Relaxed structures from a DFT study of a Ga dangling bond (backed by three N) near the interface of SiO2 on the polar faces of Al0.25Ga0.75N

They can include metastable forms and reference structures, such as a clean host or a free molecule. Learned potentials proposed many of the starting structures, and made any amorphous part.

A periodic cell (Al40Ga118H11N150O146Si66, net moment 1 μB), relaxed in HSE06:
531
Lattice="11.0371 11.4701 0 -11.9201 11.4701 0 0.8757 -0.6175 24.9292" pbc="T T T"
N -2.982 7.176 0.494
N -9.175 8.835 0.456
N 2.304 8.835 0.458
N -3.423 18.646 0.491
N -6.854 11.06 0.601
N 4.626 11.06 0.601
N -2.074 4.154 0.696
N 3.296 5.712 0.731
N 0.164 6.442 0.719
N -6.055 7.929 0.699
N 5.424 7.929 0.7
N -2.515 15.625 0.695
N 2.856 17.183 0.73
N -0.277 17.912 0.718
N -5.679 16.359 0.755
N 5.8 16.359 0.755
N -1.105 1.131 0.942
N 1.036 3.389 0.863
N -0.72 9.561 0.854
N -3.693 10.319 0.859
N 7.786 10.317 0.858
N -10.035 11.881 0.879
N 1.444 11.881 0.879
N -1.547 12.602 0.941
N -4.695 13.372 0.88
N 6.785 13.371 0.882
N 0.595 14.86 0.861
N -1.162 21.031 0.854
N -7.785 14.16 0.964
N 3.695 14.16 0.963
Ga -1.183 7.71 1.24
Ga -7.383 9.297 1.225
Ga 4.096 9.297 1.226
Ga -1.624 19.18 1.239
Ga -0.322 4.695 1.349
Ga -3.448 5.405 1.257
Ga 1.924 7.03 1.277
Ga -4.257 8.508 1.314
Ga 7.222 8.507 1.313
Al -10.423 10.061 1.288
Al 1.056 10.061 1.288
Ga -8.173 12.314 1.325
Ga 3.306 12.314 1.325
Ga -0.763 16.166 1.348
Ga -3.89 16.876 1.255
Ga 1.483 18.501 1.276
Ga -2.465 2.39 1.417
Ga 2.789 3.969 1.436
Al 5.021 6.169 1.384
Al -1.989 10.852 1.444
Al 9.489 10.852 1.445
Ga -5.126 11.552 1.361
Ga 6.354 11.551 1.361
Ga -2.907 13.861 1.415
Ga 2.349 15.439 1.434
Al 4.58 17.64 1.384
Al 0.594 1.651 1.468
Al 0.153 13.121 1.466
Ga -6.01 14.638 1.509
Ga 5.469 14.637 1.51
N -3.442 5.449 3.246
N -1.203 7.719 3.218
N -7.37 9.226 3.226
N 4.109 9.226 3.227
N 1.105 9.98 3.206
N -3.884 16.919 3.244
N -1.645 19.189 3.217
N 0.663 21.451 3.206
N 0.629 1.641 3.33
N -0.308 4.689 3.293
N 5.007 6.217 3.284
N 1.974 7.012 3.262
N -4.317 8.482 3.262
N 7.162 8.482 3.261
N -2.032 10.792 3.316
N 9.447 10.792 3.317
N -5.145 11.557 3.309
N 6.335 11.556 3.31
N -8.192 12.323 3.295
N 3.288 12.323 3.295
N 0.188 13.112 3.328
N -0.749 16.16 3.291
N 4.567 17.687 3.283
N 1.533 18.482 3.261
N 2.809 3.996 3.368
N -2.945 13.874 3.356
N 8.535 13.874 3.359
N -6.01 14.674 3.42
N 5.47 14.674 3.421
N 2.369 15.466 3.366
Ga -2.086 4.209 3.929
Al 3.264 5.748 3.913
Ga 0.166 6.48 3.878
Ga -2.963 7.22 3.897
Al -6.053 7.987 3.868
Al 5.426 7.987 3.868
Al 2.387 8.757 3.886
Ga -0.694 9.499 3.863
Ga -3.817 10.272 3.917
Ga 7.663 10.272 3.919
Ga -6.903 11.018 3.923
Ga 4.577 11.018 3.923
Ga -9.968 11.795 3.881
Ga 1.511 11.796 3.879
Ga -1.594 12.592 3.93
Ga 9.885 12.591 3.934
Ga 0.591 14.906 3.947
Ga -2.528 15.68 3.926
Al -5.598 16.445 3.923
Al 5.881 16.445 3.924
Al 2.823 17.218 3.911
Ga -0.275 17.951 3.877
Ga -3.405 18.691 3.897
Al 1.945 20.228 3.886
Ga -1.135 20.968 3.865
Ga 1.031 3.435 3.951
Ga -4.709 13.341 3.971
Ga 6.771 13.341 3.974
Ga -7.797 14.124 3.951
Ga 3.683 14.124 3.951
N 3.234 5.754 5.815
N -2.953 7.245 5.849
N -6.061 8.025 5.779
N 5.418 8.025 5.779
N 2.406 8.737 5.813
N -0.701 9.51 5.811
N -9.981 11.806 5.826
N 1.499 11.808 5.824
N -5.594 16.442 5.817
N 5.886 16.442 5.819
N 2.795 17.224 5.812
N -3.395 18.715 5.849
N 1.965 20.209 5.811
N -1.143 20.98 5.813
N 0.996 3.441 5.881
N -2.036 4.212 5.875
N 0.188 6.45 5.852
N -3.853 10.307 5.874
N 7.626 10.307 5.876
N -6.879 11.006 5.887
N 4.601 11.006 5.887
N -1.599 12.58 5.864
N 9.88 12.579 5.868
N -4.728 13.307 5.905
N 6.752 13.307 5.908
N -7.806 14.117 5.889
N 3.675 14.118 5.889
N 0.557 14.912 5.877
N -2.478 15.683 5.871
N -0.254 17.921 5.851
Al 1.929 6.98 6.421
Al -7.334 9.252 6.449
Al 4.145 9.252 6.449
Ga -2.045 10.779 6.444
Al -0.735 16.164 6.447
Al 1.49 18.452 6.417
Ga 0.618 1.619 6.473
Ga 2.781 3.957 6.455
Al -0.294 4.694 6.453
Ga -3.397 5.462 6.516
Ga 5.013 6.247 6.499
Ga -1.173 7.742 6.457
Ga -4.302 8.505 6.494
Ga 7.176 8.505 6.495
Ga 1.058 10.03 6.452
Ga 9.434 10.777 6.45
Al -5.153 11.555 6.482
Al 6.327 11.554 6.484
Ga -8.221 12.308 6.479
Ga 3.259 12.309 6.478
Ga 0.177 13.091 6.468
Ga -2.937 13.865 6.452
Ga 8.543 13.865 6.458
Ga -6.023 14.656 6.486
Ga 5.458 14.656 6.488
Ga 2.341 15.428 6.454
Ga -3.84 16.932 6.513
Ga 4.572 17.717 6.5
Ga -1.616 19.212 6.46
Ga 0.615 21.499 6.456
N -0.294 4.663 8.336
N 1.931 6.959 8.325
N -0.736 16.131 8.328
N 1.495 18.431 8.317
N 0.65 1.572 8.416
N 2.81 3.916 8.389
N -1.2 7.768 8.404
N -7.297 9.229 8.362
N 4.181 9.228 8.363
N 1.068 10.09 8.416
N -2.038 10.764 8.38
N 9.442 10.76 8.388
N -5.159 11.575 8.377
N 6.321 11.574 8.38
N -8.249 12.35 8.434
N 3.232 12.353 8.432
N 0.209 13.045 8.411
N -2.942 13.851 8.37
N 8.539 13.85 8.376
N -6.056 14.695 8.439
N 5.426 14.696 8.442
N 2.371 15.388 8.389
N -1.642 19.237 8.408
N 0.624 21.557 8.423
N -3.441 5.441 8.468
N 5.061 6.244 8.492
N -4.342 8.479 8.458
N 7.135 8.479 8.46
N -3.886 16.909 8.464
N 4.622 17.714 8.493
Ga 0.118 6.459 8.933
Ga 2.384 8.759 8.91
Al -7.804 14.142 8.935
Al 3.677 14.145 8.936
Ga -0.316 17.927 8.921
Ga 1.943 20.228 8.912
Ga 1.033 3.386 9.033
Ga -2.061 4.162 9.015
Ga 3.278 5.681 9.025
Ga -3.819 10.28 8.995
Ga 7.66 10.278 9.001
Ga -6.916 11.038 9.019
Ga 4.564 11.037 9.019
Al -9.966 11.832 9.047
Al 1.514 11.836 9.037
Ga -1.61 12.569 8.964
Ga 9.869 12.565 8.973
Ga -4.712 13.377 9.016
Ga 6.768 13.377 9.018
Ga 0.592 14.858 9.029
Ga -2.504 15.632 9.006
Ga 2.838 17.153 9.027
Ga -2.963 7.237 9.1
Al -6.052 8.005 9.146
Al 5.425 8.005 9.148
Ga -0.7 9.534 9.069
Al -5.601 16.418 9.13
Al 5.881 16.419 9.133
Ga -3.408 18.704 9.101
Ga -1.141 21 9.083
N 2.359 8.685 10.847
N -7.836 14.189 10.771
N 3.646 14.191 10.774
N -0.27 17.936 10.839
N 1.924 20.153 10.847
N -2.044 4.101 10.925
N 0.155 6.484 10.857
N -3.783 10.29 10.912
N 7.695 10.286 10.918
N -1.621 12.584 10.867
N 9.857 12.579 10.875
N -2.487 15.572 10.915
N 0.991 3.303 10.977
N 3.203 5.719 11.008
N -2.943 7.24 11.04
N -6.946 11.019 11.008
N 4.531 11.019 11.008
N -9.93 11.848 10.998
N 1.547 11.852 10.988
N -4.666 13.382 10.964
N 6.814 13.38 10.967
N 0.551 14.774 10.976
N 2.769 17.191 11.011
N -3.403 18.698 11.044
N -6.13 8.076 11.137
N 5.341 8.077 11.14
N -0.652 9.577 11.068
N -5.614 16.394 11.09
N 5.876 16.398 11.095
N -1.09 21.042 11.105
Al 1.876 6.95 11.162
Al 1.439 18.419 11.172
Ga -0.28 4.668 11.517
Ga -2.045 10.831 11.53
Ga 9.43 10.827 11.548
Ga -5.125 11.581 11.51
Ga 6.352 11.579 11.512
Ga -8.123 12.462 11.482
Ga 3.355 12.462 11.475
Al 0.106 13.005 11.544
Al -2.898 13.838 11.538
Al 8.581 13.835 11.544
Ga -0.724 16.137 11.504
Al 0.547 1.533 11.55
Ga 2.748 3.887 11.641
Al -7.531 9.329 11.645
Ga -10.294 10.039 11.584
Ga 1.174 10.046 11.556
Ga -6.103 14.545 11.57
Ga 5.381 14.548 11.573
Ga 2.308 15.36 11.641
Ga -3.315 5.404 11.658
Ga -1.146 7.735 11.73
Ga -4.256 8.541 11.678
Ga 7.217 8.538 11.682
Al 3.941 9.331 11.651
Ga -3.769 16.864 11.651
Ga 4.97 6.214 11.791
Ga 4.535 17.685 11.794
Ga -1.581 19.179 11.755
O -6.846 13.466 13.031
O 4.646 13.473 13.032
O -8.791 9.726 13.105
O 2.691 9.725 13.106
O 0.233 0.949 13.168
H 2.802 3.781 13.165
H -0.938 7.85 13.249
O -0.207 12.416 13.16
O -2.598 13.616 13.229
O 8.872 13.606 13.236
H 2.356 15.254 13.166
O -0.566 16.666 13.229
O -0.097 5.143 13.252
O -4.983 11.405 13.28
O 6.49 11.391 13.281
O -2.781 5.26 13.374
O -3.947 8.927 13.443
O 7.537 8.917 13.448
O -3.257 16.676 13.37
O 4.971 6.059 13.62
O 4.539 17.534 13.623
O 9.08 11.046 13.721
O -2.398 11.053 13.722
Si -1.62 12.562 13.937
Si 9.855 12.556 13.945
Si -3.979 10.418 14.028
Si 7.498 10.409 14.031
Si -1.395 5.238 14.185
Si -1.863 16.727 14.166
Si -6.718 13.749 14.64
Si 4.773 13.751 14.641
O 3.269 7.698 14.654
Si -8.474 9.281 14.687
Si 3.006 9.278 14.686
O 2.836 19.173 14.656
O -5.551 14.896 14.776
O 5.945 14.891 14.785
O -7.097 10.061 14.924
O 4.386 10.051 14.929
Si 4.135 6.356 14.962
Si 3.705 17.833 14.966
O -8.192 14.181 15.149
O 3.3 14.189 15.147
O -1.883 18.076 15.102
O -1.314 4.003 15.218
O 2.997 5.222 15.229
O -1.384 6.549 15.173
O -1.73 15.522 15.227
O 2.566 16.7 15.235
O -0.85 1.46 15.478
O -4.558 10.482 15.549
O -1.288 12.956 15.465
O 6.923 10.48 15.552
O -6.303 12.495 15.556
O 5.176 12.491 15.554
O 1.157 3.23 15.686
O 0.727 14.709 15.673
Si 2.688 3.747 15.819
O -9.604 9.552 15.812
O 1.879 9.553 15.815
Si 2.258 15.221 15.817
O -3.722 5.588 15.899
Si -6.1 10.927 15.853
Si 5.38 10.924 15.855
O -4.183 17.072 15.879
Si -0.409 2.95 16.004
Si -0.84 14.441 15.995
Si 6.686 15.546 16.077
Si -4.8 15.554 16.06
O -6.427 6.573 16.334
O 5.041 6.567 16.33
Si -2.528 6.665 16.289
Si -2.994 18.16 16.259
O -2.835 8.262 16.524
O 8.624 8.281 16.523
O -1.005 21.123 16.65
O -0.557 9.654 16.653
O -3.768 14.498 16.714
O 7.701 14.483 16.744
Si 0.97 9.395 17.163
O -5.981 15.738 17.156
O 5.494 15.739 17.159
Si 0.523 20.865 17.161
O 2.972 3.8 17.386
Si -2.005 9.39 17.354
Si 9.467 9.399 17.355
O -6.57 10.581 17.351
O 4.911 10.582 17.355
O 2.533 15.264 17.387
O -0.852 3.051 17.571
O -2.867 10.74 17.628
O 8.612 10.751 17.637
O -1.286 14.528 17.56
Si 5.591 5.764 17.663
O -2.012 6.177 17.744
Si 5.151 17.235 17.668
O -2.457 17.655 17.703
O 1.081 7.939 17.916
O 0.637 19.409 17.912
Si -2.403 2.967 18.078
Si -2.843 14.443 18.053
O -10.047 10.539 18.23
O 1.437 10.538 18.234
O -4.559 6.279 18.495
O 6.923 6.285 18.479
Si 3.132 4.613 18.749
O 4.392 5.635 18.728
Si 2.69 16.081 18.747
O 3.946 17.108 18.727
O -3.044 13.065 18.848
O -2.047 20.387 18.85
Si -3.048 5.779 18.924
O -1.603 8.917 18.852
Si -6.536 11.016 18.906
Si 4.942 11.017 18.909
O 8.44 13.064 18.881
Si -3.483 17.256 18.895
O 1.83 5.545 18.983
Si -3.441 11.515 18.953
Si 8.036 11.515 18.968
O -3.327 15.645 19.041
O 1.386 17.012 18.973
O -2.89 4.168 19.067
O -7.422 12.363 19.113
O 4.055 12.363 19.115
O -5.011 11.399 19.181
O 6.466 11.403 19.188
Si 1.385 7.07 19.278
Si 0.945 18.538 19.272
O 3.395 3.428 19.802
O -7.023 9.733 19.79
O 4.457 9.732 19.792
Si -10.229 11.094 19.755
Si 1.253 11.096 19.758
O 2.953 14.9 19.804
O 2.112 1.17 19.963
O 2.612 7.813 20.015
O 1.669 12.643 19.964
O 2.175 19.28 20.006
Si -8.327 13.322 20.073
Si 3.15 13.324 20.075
Si -1.519 9.847 20.184
Si 9.959 9.844 20.184
O -0.275 10.864 20.184
O 11.198 10.867 20.179
O -2.571 6.498 20.283
O 0.099 6.901 20.272
O -2.802 10.806 20.263
O 8.67 10.793 20.274
O -3.001 17.97 20.255
O -0.337 18.368 20.269
Si -8.203 9.103 20.713
Si 3.277 9.106 20.718
O -9.331 10.256 20.799
O 2.154 10.263 20.805
Si -1.734 18.598 21.044
Si -1.294 7.132 21.054
O -1.442 8.723 21.322
O -1.876 20.188 21.319
O -7.572 13.361 21.496
O 3.905 13.361 21.498
O -6.126 11.22 22.107
O 5.353 11.22 22.107
O -7.837 8.656 22.237
O 3.644 8.658 22.241
O -1.835 17.932 22.55
O -1.384 6.468 22.561
Si -6.673 12.635 22.6
Si 4.806 12.634 22.6
O 5.362 4.206 23.236
O -5.332 8.639 23.181
O 6.149 8.638 23.183
O 4.923 15.678 23.235
O 0 4.292 23.299
O 1.57 7.311 23.261
O -0.442 15.765 23.299
O 1.127 18.782 23.261
O -1.262 1.923 23.392
O -2.693 4.104 23.399
O 2.765 4.702 23.358
O -4.077 6.259 23.409
O 7.4 6.259 23.407
O -5.484 13.418 23.378
O -1.702 13.394 23.39
O 5.994 13.418 23.379
O -3.135 15.574 23.399
O 2.325 16.174 23.356
O 1.553 0.872 23.523
Ga -5.453 10.377 23.54
Ga 6.026 10.377 23.541
O 1.112 12.341 23.523
O 4.679 6.617 23.561
O -2.746 8.331 23.583
O 8.736 8.331 23.579
Si 2.714 8.377 23.56
O -1.138 10.347 23.646
O 10.341 10.347 23.645
O -3.71 10.907 23.593
O 7.769 10.906 23.594
O 4.239 18.087 23.56
Si 2.271 19.848 23.558
Ga 1.204 5.572 23.693
Si -2.52 6.746 23.684
O -9.45 9.864 23.686
O 2.026 9.862 23.688
O -7.79 12.134 23.741
O 3.689 12.132 23.742
Ga -4.898 15.19 23.733
Ga 6.582 15.19 23.734
Ga 0.764 17.042 23.693
Si -2.963 18.216 23.679
Si -1.263 3.465 23.809
Si -1.704 14.936 23.808
Ga -0.193 0.591 23.892
Si 4.213 5.08 23.86
Si -5.324 7.237 23.854
Si 6.153 7.236 23.854
Ga -0.634 12.061 23.89
Si 3.773 16.551 23.859
Si -2.609 9.854 24.02
Si 8.87 9.854 24.02
Si -9.193 11.415 24.051
Si 2.286 11.413 24.051
H 1.94 2.751 24.769
H 0.101 9.043 24.765
H -3.856 12.723 24.786
H 7.624 12.723 24.788
H 1.499 14.222 24.767
H -0.341 20.514 24.764
H -6.816 13.577 24.881
H 4.667 13.577 24.88
